Relaxed structures: Fm-3m Al(111) on I4/mcm Nb5Ge3(110)

16 cells of Al(111) on 3 of Nb5Ge3(110), with [21-3] along [1-1-1]; the film is strained by +2.7% and −1.9% in the plane and +0.0% along its normal. The learned potential PET-MAD placed the film on the substrate, for up to three pairs of terminations. DFT then relaxed up to 6 Å on each side of the interface, with the rest of the substrate held and the rest of the film rigid, and the same atoms of each slab alone.

The interface (Al96Ge36Nb60), relaxed in r2SCAN+rVV10:
192
Lattice="-2.5615 7.1854 0 -12.8075 -7.1854 0 0 0 40.32" pbc="T T F"
Ge -14.085 0.003 6.761
Ge -11.527 0.001 6.766
Ge -8.962 0.003 6.761
Ge -6.404 0.001 6.766
Ge -3.839 0.003 6.761
Ge -1.281 0.001 6.766
Nb -10.242 -5.068 7.819
Nb -10.24 -2.115 7.819
Nb -5.117 -2.115 7.819
Nb -7.68 2.117 7.819
Nb -2.557 2.117 7.819
Nb -2.556 5.07 7.819
Ge -12.806 -3.594 7.884
Ge -7.683 -3.594 7.884
Ge -5.122 3.591 7.884
Nb -12.806 -6.118 8.918
Nb -12.804 -1.071 8.917
Nb -7.681 -1.071 8.917
Nb -2.558 -1.071 8.917
Nb -10.245 1.068 8.918
Nb -5.122 1.068 8.918
Nb -14.081 -3.593 10.311
Nb -11.538 -3.592 10.31
Nb -8.958 -3.593 10.311
Nb -6.415 -3.592 10.31
Ge -10.248 -1.216 10.33
Ge -5.125 -1.216 10.33
Ge -12.811 1.217 10.328
Ge -7.688 1.217 10.328
Ge -2.565 1.217 10.328
Nb -6.397 3.593 10.311
Nb -3.854 3.594 10.31
Ge -2.563 5.97 10.33
Nb -12.81 -6.134 11.785
Nb -12.809 -1.048 11.784
Nb -7.686 -1.048 11.784
Nb -2.563 -1.048 11.784
Nb -10.248 1.051 11.785
Nb -5.125 1.051 11.785
Ge -12.807 -3.593 12.701
Ge -7.684 -3.593 12.701
Ge -5.123 3.593 12.701
Nb -10.246 -5.044 12.865
Nb -10.246 -2.142 12.865
Nb -5.123 -2.142 12.865
Nb -7.684 2.142 12.865
Nb -2.562 2.142 12.865
Nb -2.562 5.044 12.865
Ge -14.088 0 13.917
Ge -11.527 0 13.917
Ge -8.965 0 13.917
Ge -6.404 0 13.917
Ge -3.842 0 13.917
Ge -1.281 0 13.917
Nb -5.138 2.131 14.949
Nb -12.814 -5.051 14.96
Nb -12.793 -2.125 14.974
Nb -7.678 -2.133 14.961
Nb -10.262 2.132 14.975
Nb -5.106 5.051 14.965
Ge -10.249 -3.591 15.113
Ge -7.697 3.587 15.116
Ge -2.559 3.589 15.103
Nb -5.114 -1.069 16.078
Nb -10.246 -1.042 16.098
Nb -12.796 1.05 16.096
Nb -2.561 1.047 16.078
Nb -7.701 1.053 16.086
Nb -2.555 6.126 16.084
Ge -12.796 -5.977 17.489
Nb -14.072 -3.595 17.451
Nb -11.527 -3.584 17.479
Nb -8.952 -3.579 17.461
Nb -6.396 -3.586 17.5
Ge -7.676 -1.212 17.493
Ge -2.558 -1.235 17.526
Ge -10.243 1.235 17.545
Ge -5.146 1.19 17.461
Nb -6.394 3.576 17.466
Nb -3.837 3.576 17.462
Ge -12.808 -1.216 17.552
Nb -10.286 -0.977 19.049
Nb -5.128 -1.01 19.013
Nb -12.788 1.018 19.04
Nb -7.71 0.977 19.021
Nb -2.512 0.988 18.983
Nb -2.565 6.198 19.041
Ge -10.203 -3.572 19.761
Ge -7.603 3.542 19.816
Ge -2.523 3.58 19.763
Nb -12.773 -5.025 19.945
Nb -5.053 2.098 19.905
Nb -7.619 -2.072 19.986
Nb -5.065 5.001 20.04
Nb -12.802 -2.106 20.095
Nb -10.271 2.168 20.074
Al -3.866 -0.011 21.253
Al -14.085 0.098 21.345
Al -1.27 0.204 21.344
Al -8.98 -0.114 21.368
Al -11.536 0.073 21.413
Al -6.435 0.21 21.425
Al -10.499 -2.236 21.881
Al -5.304 -2.188 21.908
Al -2.461 5.073 21.866
Al -10.245 -4.899 21.961
Al -2.931 2.339 21.974
Al -8.339 2.291 22.052
Al -13.063 -3.768 22.308
Al -7.941 -3.321 22.307
Al -5.776 2.905 22.292
Al -5.039 5.388 22.621
Al -12.753 -7.12 24.057
Al -12.594 0.535 24.139
Al -8.12 -1.189 24.232
Al -5.352 -0.66 24.177
Al -9.861 1.019 24.156
Al -7.12 1.448 24.305
Al -11.731 -4.435 24.449
Al -6.334 -3.414 24.411
Al -13.516 -2.07 24.373
Al -10.832 -1.619 24.432
Al -4.394 1.994 24.427
Al -1.642 2.405 24.392
Al -9.117 -3.94 24.481
Al -2.663 -0.1 24.459
Al -3.389 4.606 24.474
Al -6.234 4.211 24.553
Al -13.011 -5.397 26.707
Al -10.289 -4.947 26.707
Al -12.05 -2.702 26.707
Al -9.328 -2.253 26.707
Al -6.607 -1.804 26.707
Al -3.885 -1.355 26.707
Al -13.811 -0.457 26.707
Al -11.089 -0.007 26.707
Al -8.368 0.442 26.707
Al -5.646 0.891 26.707
Al -2.925 1.34 26.707
Al -10.129 2.687 26.707
Al -7.407 3.136 26.707
Al -4.686 3.585 26.707
Al -1.964 4.034 26.707
Al -3.725 6.28 26.707
Al -11.516 -5.995 29.003
Al -13.277 -3.75 29.003
Al -10.556 -3.301 29.003
Al -7.834 -2.852 29.003
Al -5.112 -2.403 29.003
Al -12.317 -1.055 29.003
Al -9.595 -0.606 29.003
Al -6.874 -0.157 29.003
Al -4.152 0.292 29.003
Al -1.43 0.741 29.003
Al -11.356 1.639 29.003
Al -8.635 2.088 29.003
Al -5.913 2.537 29.003
Al -3.191 2.986 29.003
Al -4.952 5.232 29.003
Al -2.231 5.681 29.003
Al -12.733 -7.078 31.292
Al -11.773 -4.383 31.292
Al -9.051 -3.934 31.292
Al -6.33 -3.485 31.292
Al -13.534 -2.138 31.292
Al -10.812 -1.689 31.292
Al -8.091 -1.239 31.292
Al -5.369 -0.79 31.292
Al -2.648 -0.341 31.292
Al -12.573 0.557 31.292
Al -9.852 1.006 31.292
Al -7.13 1.455 31.292
Al -4.409 1.904 31.292
Al -1.687 2.353 31.292
Al -6.17 4.15 31.292
Al -3.448 4.599 31.292
Al -12.998 -5.455 33.607
Al -10.277 -5.006 33.607
Al -12.038 -2.76 33.607
Al -9.316 -2.311 33.607
Al -6.595 -1.862 33.607
Al -3.873 -1.413 33.607
Al -13.799 -0.515 33.607
Al -11.077 -0.066 33.607
Al -8.356 0.383 33.607
Al -5.634 0.832 33.607
Al -2.913 1.281 33.607
Al -10.117 2.629 33.607
Al -7.395 3.078 33.607
Al -4.674 3.527 33.607
Al -1.952 3.976 33.607
Al -3.713 6.221 33.607

The strained slab of Fm-3m Al(111) alone (Al96), relaxed in r2SCAN+rVV10:
96
Lattice="-2.5615 7.1854 0 -12.8075 -7.1854 0 0 0 25.6" pbc="T T F"
Al -11.474 -5.948 7.05
Al -13.237 -3.703 7.05
Al -10.515 -3.253 7.05
Al -7.793 -2.804 7.05
Al -5.072 -2.355 7.05
Al -12.276 -1.008 7.05
Al -9.555 -0.558 7.05
Al -6.832 -0.11 7.05
Al -4.11 0.339 7.05
Al -1.388 0.788 7.05
Al -11.314 1.687 7.05
Al -8.593 2.136 7.05
Al -5.872 2.585 7.05
Al -3.15 3.033 7.05
Al -4.911 5.279 7.05
Al -2.19 5.728 7.05
Al -12.703 -7.039 9.341
Al -11.743 -4.345 9.341
Al -9.021 -3.896 9.341
Al -6.3 -3.447 9.341
Al -13.504 -2.099 9.342
Al -10.782 -1.65 9.342
Al -8.06 -1.201 9.341
Al -5.339 -0.752 9.341
Al -2.617 -0.303 9.341
Al -12.543 0.595 9.342
Al -9.822 1.044 9.342
Al -7.1 1.493 9.342
Al -4.378 1.943 9.342
Al -1.657 2.392 9.342
Al -6.139 4.188 9.342
Al -3.418 4.637 9.342
Al -12.97 -5.415 11.653
Al -10.249 -4.966 11.653
Al -12.01 -2.72 11.653
Al -9.288 -2.271 11.653
Al -6.566 -1.822 11.653
Al -3.845 -1.373 11.653
Al -13.771 -0.475 11.653
Al -11.049 -0.026 11.653
Al -8.328 0.423 11.653
Al -5.606 0.872 11.653
Al -2.884 1.321 11.653
Al -10.089 2.669 11.653
Al -7.367 3.118 11.653
Al -4.645 3.567 11.653
Al -1.924 4.016 11.653
Al -3.685 6.261 11.653
Al -11.476 -6.014 13.948
Al -13.237 -3.768 13.948
Al -10.516 -3.319 13.948
Al -7.794 -2.87 13.948
Al -5.072 -2.421 13.948
Al -12.277 -1.074 13.948
Al -9.555 -0.625 13.948
Al -6.833 -0.176 13.948
Al -4.112 0.273 13.948
Al -1.39 0.722 13.948
Al -11.316 1.621 13.948
Al -8.594 2.07 13.948
Al -5.873 2.519 13.948
Al -3.151 2.968 13.948
Al -4.912 5.213 13.948
Al -2.191 5.662 13.948
Al -12.693 -7.096 16.237
Al -11.733 -4.401 16.237
Al -9.011 -3.952 16.237
Al -6.29 -3.503 16.237
Al -13.494 -2.156 16.237
Al -10.772 -1.707 16.237
Al -8.05 -1.258 16.237
Al -5.329 -0.809 16.237
Al -2.607 -0.36 16.237
Al -12.533 0.539 16.237
Al -9.812 0.988 16.237
Al -7.09 1.437 16.237
Al -4.368 1.886 16.237
Al -1.647 2.335 16.237
Al -6.129 4.131 16.237
Al -3.408 4.58 16.237
Al -12.958 -5.473 18.552
Al -10.237 -5.024 18.552
Al -11.998 -2.779 18.552
Al -9.276 -2.33 18.552
Al -6.555 -1.881 18.552
Al -3.833 -1.432 18.552
Al -13.759 -0.533 18.552
Al -11.037 -0.084 18.552
Al -8.316 0.365 18.552
Al -5.594 0.814 18.552
Al -2.872 1.263 18.552
Al -10.077 2.61 18.552
Al -7.355 3.059 18.552
Al -4.633 3.508 18.552
Al -1.912 3.958 18.552
Al -3.673 6.203 18.552

The interface (Al96Ge36Nb60), relaxed in r2SCAN+rVV10:
192
Lattice="-2.5615 7.1854 0 -12.8075 -7.1854 0 0 0 40.32" pbc="T T F"
Ge -11.529 -0.001 6.628
Ge -6.406 -0.001 6.628
Ge -1.283 -0.001 6.628
Nb -10.267 -5.06 7.578
Ge -12.799 -3.594 7.601
Ge -7.676 -3.594 7.601
Nb -10.219 -2.125 7.582
Nb -5.096 -2.125 7.582
Nb -7.706 2.125 7.578
Nb -2.583 2.125 7.578
Ge -5.115 3.591 7.601
Nb -2.534 5.061 7.582
Nb -12.727 -6.127 8.657
Nb -12.876 -1.06 8.656
Nb -7.753 -1.06 8.656
Nb -2.63 -1.06 8.656
Nb -10.166 1.058 8.657
Nb -5.043 1.058 8.657
Nb -14.079 -3.585 10.026
Nb -11.534 -3.6 10.03
Nb -8.956 -3.585 10.026
Nb -8.973 3.585 10.03
Nb -6.395 3.6 10.026
Nb -3.85 3.585 10.03
Ge -10.279 -1.218 10.07
Ge -5.156 -1.218 10.07
Ge -12.774 1.219 10.069
Ge -7.651 1.219 10.069
Ge -2.527 1.219 10.069
Ge -2.595 5.967 10.07
Nb -12.802 -6.132 11.506
Nb -12.815 -1.052 11.507
Nb -7.692 -1.052 11.507
Nb -2.569 -1.052 11.507
Nb -10.241 1.054 11.506
Nb -5.118 1.054 11.506
Ge -12.807 -3.593 12.43
Ge -7.684 -3.593 12.43
Ge -5.123 3.593 12.43
Nb -10.246 -5.044 12.595
Nb -10.246 -2.142 12.595
Nb -5.123 -2.142 12.595
Nb -7.684 2.142 12.595
Nb -2.562 2.142 12.595
Nb -2.562 5.044 12.595
Ge -14.088 0 13.646
Ge -11.527 0 13.646
Ge -8.965 0 13.646
Ge -6.404 0 13.646
Ge -3.842 0 13.646
Ge -1.281 0 13.646
Nb -12.807 -5.044 14.698
Nb -12.807 -2.142 14.698
Nb -7.684 -2.142 14.698
Nb -10.246 2.142 14.698
Nb -5.123 2.142 14.698
Nb -5.123 5.044 14.698
Ge -10.246 -3.593 14.862
Ge -7.684 3.593 14.862
Ge -2.562 3.593 14.862
Nb -10.249 -1.05 15.812
Nb -5.138 -1.044 15.798
Nb -12.791 1.044 15.808
Nb -7.683 1.052 15.812
Nb -2.547 1.051 15.78
Nb -2.572 6.135 15.785
Ge -12.74 -5.953 17.229
Nb -11.511 -3.597 17.24
Ge -12.84 -1.248 17.246
Ge -2.623 -1.226 17.221
Ge -5.1 1.247 17.24
Nb -6.416 3.604 17.23
Nb -3.838 3.614 17.234
Nb -1.282 3.571 17.232
Nb -8.97 -3.612 17.26
Nb -6.398 -3.573 17.252
Ge -7.719 -1.224 17.282
Ge -10.215 1.225 17.289
Nb -2.431 1.102 18.528
Nb -2.678 6.093 18.53
Nb -10.367 -1.11 18.665
Nb -5.232 -0.999 18.674
Nb -12.708 0.999 18.687
Nb -7.58 1.102 18.669
Ge -7.664 3.663 19.647
Ge -10.261 -3.657 19.668
Ge -2.559 3.593 19.665
Nb -12.856 -5.147 19.805
Nb -12.717 -2.284 19.777
Nb -5.216 2.3 19.763
Nb -5.08 5.146 19.779
Nb -7.594 -2.172 19.868
Nb -10.306 2.179 19.875
Ge -14.178 -0.242 20.523
Ge -8.979 -0.023 20.517
Ge -3.766 0.239 20.485
Al -5.484 -1.098 21.622
Al -12.376 1.079 21.576
Al -7.085 1.403 21.727
Al -10.821 -1.443 21.771
Al -11.789 -3.998 22.142
Al -9.021 -3.622 22.134
Al -1.685 2.526 22.091
Al -6.158 3.98 22.125
Al -3.478 4.516 22.065
Al -6.338 -3.545 22.157
Al -13.536 -1.857 22.419
Al -2.534 -0.578 22.389
Al -4.401 1.828 22.39
Al -12.85 -6.707 22.465
Al -7.985 -1.166 22.504
Al -9.873 1.2 22.49
Al -10.294 -4.946 24.334
Al -11.191 -0.037 24.394
Al -5.691 0.792 24.444
Al -7.39 3.052 24.444
Al -9.407 -2.207 24.517
Al -3.922 -1.398 24.504
Al -2.896 1.333 24.534
Al -4.701 3.597 24.508
Al -1.993 4.063 24.477
Al -13.018 -5.243 24.599
Al -12.06 -2.655 24.551
Al -6.565 -1.857 24.59
Al -13.847 -0.357 24.598
Al -8.39 0.472 24.611
Al -10.18 2.781 24.584
Al -3.714 6.264 24.604
Al -11.543 -5.994 26.868
Al -13.304 -3.749 26.868
Al -10.582 -3.3 26.868
Al -7.861 -2.85 26.868
Al -5.139 -2.401 26.868
Al -12.343 -1.054 26.868
Al -9.621 -0.605 26.868
Al -6.9 -0.156 26.868
Al -4.178 0.293 26.868
Al -1.457 0.742 26.868
Al -11.383 1.64 26.868
Al -8.661 2.089 26.868
Al -5.939 2.539 26.868
Al -3.218 2.988 26.868
Al -4.979 5.233 26.868
Al -2.257 5.682 26.868
Al -12.77 -7.042 29.163
Al -11.809 -4.348 29.163
Al -9.088 -3.898 29.163
Al -6.366 -3.449 29.163
Al -13.57 -2.102 29.163
Al -10.849 -1.653 29.163
Al -8.127 -1.204 29.163
Al -5.406 -0.755 29.163
Al -2.684 -0.306 29.163
Al -12.61 0.593 29.163
Al -9.888 1.042 29.163
Al -7.167 1.491 29.163
Al -4.445 1.94 29.163
Al -1.724 2.389 29.163
Al -6.206 4.185 29.163
Al -3.485 4.634 29.163
Al -13.027 -5.43 31.452
Al -10.305 -4.981 31.452
Al -12.066 -2.735 31.452
Al -9.345 -2.286 31.452
Al -6.623 -1.837 31.452
Al -3.901 -1.388 31.452
Al -13.827 -0.49 31.452
Al -11.105 -0.041 31.452
Al -8.384 0.409 31.452
Al -5.662 0.858 31.452
Al -2.941 1.307 31.452
Al -10.145 2.654 31.452
Al -7.423 3.103 31.452
Al -4.702 3.552 31.452
Al -1.98 4.001 31.452
Al -3.741 6.247 31.452
Al -11.531 -6.053 33.767
Al -13.292 -3.807 33.767
Al -10.57 -3.358 33.767
Al -7.849 -2.909 33.767
Al -5.127 -2.46 33.767
Al -12.331 -1.112 33.767
Al -9.61 -0.663 33.767
Al -6.888 -0.214 33.767
Al -4.166 0.235 33.767
Al -1.445 0.684 33.767
Al -11.371 1.582 33.767
Al -8.649 2.031 33.767
Al -5.927 2.48 33.767
Al -3.206 2.929 33.767
Al -4.967 5.175 33.767
Al -2.245 5.624 33.767

The interface (Al96Ge36Nb60), relaxed in r2SCAN+rVV10:
192
Lattice="-2.5615 7.1854 0 -12.8075 -7.1854 0 0 0 40.32" pbc="T T F"
Ge -12.8 -3.596 6.912
Ge -7.677 -3.596 6.912
Ge -5.116 3.59 6.912
Nb -10.24 -4.971 6.988
Nb -10.243 -2.228 7
Nb -5.12 -2.228 7
Nb -7.679 2.214 6.988
Nb -2.556 2.214 6.988
Nb -2.559 4.957 7
Nb -12.804 -6.113 7.994
Nb -12.8 -1.07 7.989
Nb -7.677 -1.07 7.989
Nb -2.554 -1.07 7.989
Nb -10.243 1.072 7.994
Nb -5.12 1.072 7.994
Nb -14.086 -3.594 9.365
Nb -11.531 -3.593 9.368
Nb -8.963 -3.594 9.365
Nb -6.408 -3.593 9.368
Ge -10.249 -1.214 9.411
Ge -5.126 -1.214 9.411
Ge -12.81 1.214 9.411
Ge -7.687 1.214 9.411
Ge -2.564 1.214 9.411
Nb -6.401 3.592 9.365
Nb -3.846 3.592 9.368
Ge -2.564 5.972 9.411
Nb -12.809 -6.132 10.829
Nb -12.809 -1.052 10.828
Nb -7.686 -1.052 10.828
Nb -2.563 -1.052 10.828
Nb -10.248 1.053 10.829
Nb -5.125 1.053 10.829
Ge -12.807 -3.593 11.766
Ge -7.684 -3.593 11.766
Ge -5.123 3.593 11.766
Nb -10.246 -5.044 11.931
Nb -10.246 -2.142 11.931
Nb -5.123 -2.142 11.931
Nb -7.684 2.142 11.931
Nb -2.562 2.142 11.931
Nb -2.562 5.044 11.931
Ge -14.088 0 12.982
Ge -11.527 0 12.982
Ge -8.965 0 12.982
Ge -6.404 0 12.982
Ge -3.842 0 12.982
Ge -1.281 0 12.982
Nb -12.807 -5.044 14.034
Nb -12.807 -2.142 14.034
Nb -7.684 -2.142 14.034
Nb -10.246 2.142 14.034
Nb -5.123 2.142 14.034
Nb -5.123 5.044 14.034
Ge -10.246 -3.593 14.198
Ge -7.684 3.593 14.198
Ge -2.562 3.593 14.198
Nb -5.13 -1.055 15.121
Nb -10.257 -1.042 15.136
Nb -2.552 1.042 15.131
Nb -12.799 1.051 15.138
Nb -7.68 1.056 15.126
Nb -2.564 6.131 15.13
Ge -12.798 -5.957 16.595
Nb -11.516 -3.592 16.585
Nb -8.969 -3.572 16.576
Nb -6.399 -3.584 16.583
Ge -2.562 -1.25 16.587
Ge -12.808 -1.236 16.601
Ge -7.691 -1.215 16.563
Ge -5.126 1.219 16.576
Ge -10.253 1.252 16.601
Nb -6.411 3.58 16.582
Nb -3.833 3.575 16.582
Nb -1.284 3.586 16.581
Nb -5.118 -1.084 17.938
Nb -7.706 1.075 17.942
Nb -2.534 1.051 17.947
Nb -2.582 6.085 17.946
Nb -10.25 -1.042 17.957
Nb -12.801 1.085 17.962
Ge -10.228 -3.558 19.018
Ge -7.696 3.585 19.043
Ge -2.554 3.561 19.031
Nb -7.635 -2.127 19.101
Nb -5.119 2.144 19.137
Nb -5.1 4.932 19.149
Nb -12.8 -5.027 19.168
Nb -12.783 -2.2 19.191
Nb -10.317 2.233 19.193
Ge -3.805 -0.071 19.996
Ge -14.115 -0.046 20.001
Ge -6.396 0.032 20.009
Ge -1.285 -0.045 20.032
Ge -11.525 -0.017 20.055
Ge -8.987 0.062 20.059
Al -14.011 -3.631 21.536
Al -11.297 -3.348 21.524
Al -8.555 -3.028 21.599
Al -5.927 -2.392 21.589
Al -6.606 2.834 21.565
Al -3.948 3.293 21.581
Al -9.227 2.081 21.908
Al -12.198 -5.816 22.014
Al -3.22 -1.732 21.974
Al -12.977 -1.166 22.031
Al -11.959 1.654 21.962
Al -4.934 0.646 22.114
Al -2.157 1.047 22.138
Al -2.982 5.781 22.059
Al -10.236 -0.841 22.207
Al -7.59 -0.241 22.228
Al -12.489 -4.133 24.146
Al -7.025 -3.337 24.098
Al -9.742 -3.767 24.172
Al -13.251 0.735 24.246
Al -10.504 1.147 24.225
Al -7.769 1.623 24.228
Al -5.109 2.167 24.233
Al -6.895 4.286 24.185
Al -4.204 4.782 24.236
Al -14.281 -1.958 24.276
Al -6.024 -0.691 24.297
Al -3.347 -0.163 24.277
Al -0.618 0.327 24.27
Al -2.408 2.61 24.279
Al -11.558 -1.546 24.351
Al -8.776 -1.143 24.385
Al -10.997 -4.832 26.582
Al -8.275 -4.383 26.582
Al -12.758 -2.587 26.582
Al -10.036 -2.138 26.582
Al -7.315 -1.688 26.582
Al -4.593 -1.239 26.582
Al -1.872 -0.79 26.582
Al -14.519 -0.341 26.582
Al -11.797 0.108 26.582
Al -9.076 0.557 26.582
Al -6.354 1.006 26.582
Al -3.633 1.455 26.582
Al -0.911 1.904 26.582
Al -8.115 3.252 26.582
Al -5.394 3.701 26.582
Al -2.672 4.15 26.582
Al -12.224 -5.88 28.878
Al -13.985 -3.635 28.878
Al -11.264 -3.185 28.878
Al -8.542 -2.736 28.878
Al -5.821 -2.287 28.878
Al -13.025 -0.94 28.878
Al -10.303 -0.491 28.878
Al -7.582 -0.042 28.878
Al -4.86 0.407 28.878
Al -2.138 0.856 28.878
Al -12.064 1.755 28.878
Al -9.343 2.204 28.878
Al -6.621 2.653 28.878
Al -3.899 3.102 28.878
Al -5.661 5.347 28.878
Al -2.939 5.796 28.878
Al -12.481 -4.268 31.167
Al -9.759 -3.818 31.167
Al -7.038 -3.369 31.167
Al -14.242 -2.022 31.167
Al -11.52 -1.573 31.167
Al -8.799 -1.124 31.167
Al -6.077 -0.675 31.167
Al -3.356 -0.226 31.167
Al -0.634 0.223 31.167
Al -13.281 0.672 31.167
Al -10.56 1.121 31.167
Al -7.838 1.571 31.167
Al -5.117 2.02 31.167
Al -2.395 2.469 31.167
Al -6.878 4.265 31.167
Al -4.156 4.714 31.167
Al -10.985 -4.891 33.481
Al -8.263 -4.441 33.481
Al -12.746 -2.645 33.481
Al -10.024 -2.196 33.481
Al -7.303 -1.747 33.481
Al -4.581 -1.298 33.481
Al -1.86 -0.849 33.481
Al -14.507 -0.4 33.481
Al -11.785 0.049 33.481
Al -9.064 0.499 33.481
Al -6.342 0.948 33.481
Al -3.621 1.397 33.481
Al -0.899 1.846 33.481
Al -8.103 3.193 33.481
Al -5.382 3.642 33.481
Al -2.66 4.091 33.481
